Relaxed structures: Fm-3m Rh(100) on Fm-3m LaSe(100)

5 cells of Rh(100) on 2 of LaSe(100), with [031] along [001]; the film is strained by +1.4% and +1.4% in the plane and −1.1% along its normal. The learned potential PET-MAD placed the film on the substrate, for up to three pairs of terminations. DFT then relaxed up to 6 Å on each side of the interface, with the rest of the substrate held and the rest of the film rigid, and the same atoms of each slab alone.

The interface (La8Rh35Se8), relaxed in r2SCAN+rVV10:
51
Lattice="4.3016 4.3016 0 -4.3016 4.3016 0 0 0 35.84" pbc="T T F"
Se -0.001 0.008 6.503
Se -0.001 4.31 6.503
La -2.153 2.159 6.796
La 2.149 2.159 6.796
La -0.001 0.003 9.653
Se -2.152 2.154 9.697
Se 2.15 2.154 9.697
La -0.001 4.304 9.653
La -2.131 2.173 12.697
La -2.158 6.436 12.694
Se 0.023 4.317 12.764
Se 4.291 4.291 12.765
Se -2.098 2.256 15.672
Se -2.175 6.353 15.667
La 0.115 4.306 16.001
La 4.214 4.302 16.003
Rh 1.372 1.763 18.117
Rh -1.306 2.547 18.117
Rh 2.183 4.306 18.336
Rh -0.384 5.179 18.352
Rh 0.45 7.734 18.35
Rh -0.369 0.908 20.066
Rh 0.434 3.4 20.065
Rh -2.118 4.306 20.109
Rh 1.353 6.008 20.142
Rh -1.286 6.907 20.141
Rh 1.316 1.721 21.968
Rh -1.249 2.59 21.968
Rh 2.184 4.306 21.966
Rh -0.402 5.165 21.962
Rh 0.468 7.749 21.962
Rh -0.397 0.865 23.84
Rh 0.464 3.446 23.84
Rh -2.117 4.306 23.84
Rh 1.324 6.027 23.84
Rh -1.257 6.887 23.84
Rh 1.324 1.725 25.712
Rh -1.257 2.585 25.712
Rh 2.184 4.306 25.712
Rh -0.397 5.166 25.712
Rh 0.464 7.747 25.712
Rh -0.397 0.862 27.585
Rh 0.463 3.443 27.585
Rh -2.118 4.303 27.585
Rh 1.324 6.024 27.585
Rh -1.257 6.885 27.585
Rh 1.326 1.721 29.356
Rh -1.255 2.582 29.356
Rh 2.187 4.303 29.356
Rh -0.394 5.163 29.356
Rh 0.466 7.744 29.356

The strained slab of Fm-3m Rh(100) alone (Rh35), relaxed in r2SCAN+rVV10:
35
Lattice="4.3016 4.3016 0 -4.3016 4.3016 0 0 0 25.6" pbc="T T F"
Rh 1.331 1.73 7.269
Rh -1.25 2.59 7.269
Rh 2.192 4.311 7.269
Rh -0.389 5.171 7.269
Rh 0.471 7.752 7.269
Rh -0.389 0.869 9.052
Rh 0.471 3.45 9.052
Rh -2.11 4.311 9.052
Rh 1.331 6.031 9.052
Rh -1.25 6.892 9.052
Rh 1.331 1.73 10.922
Rh -1.25 2.59 10.922
Rh 2.191 4.311 10.922
Rh -0.389 5.171 10.922
Rh 0.471 7.752 10.922
Rh -0.39 0.87 12.799
Rh 0.471 3.451 12.799
Rh -2.11 4.311 12.799
Rh 1.331 6.032 12.799
Rh -1.25 6.892 12.799
Rh 1.331 1.73 14.671
Rh -1.25 2.59 14.671
Rh 2.191 4.311 14.671
Rh -0.39 5.171 14.671
Rh 0.471 7.752 14.671
Rh -0.39 0.867 16.544
Rh 0.471 3.448 16.544
Rh -2.111 4.309 16.544
Rh 1.331 6.029 16.544
Rh -1.25 6.89 16.544
Rh 1.333 1.727 18.316
Rh -1.248 2.587 18.316
Rh 2.194 4.308 18.316
Rh -0.387 5.168 18.316
Rh 0.473 7.749 18.316
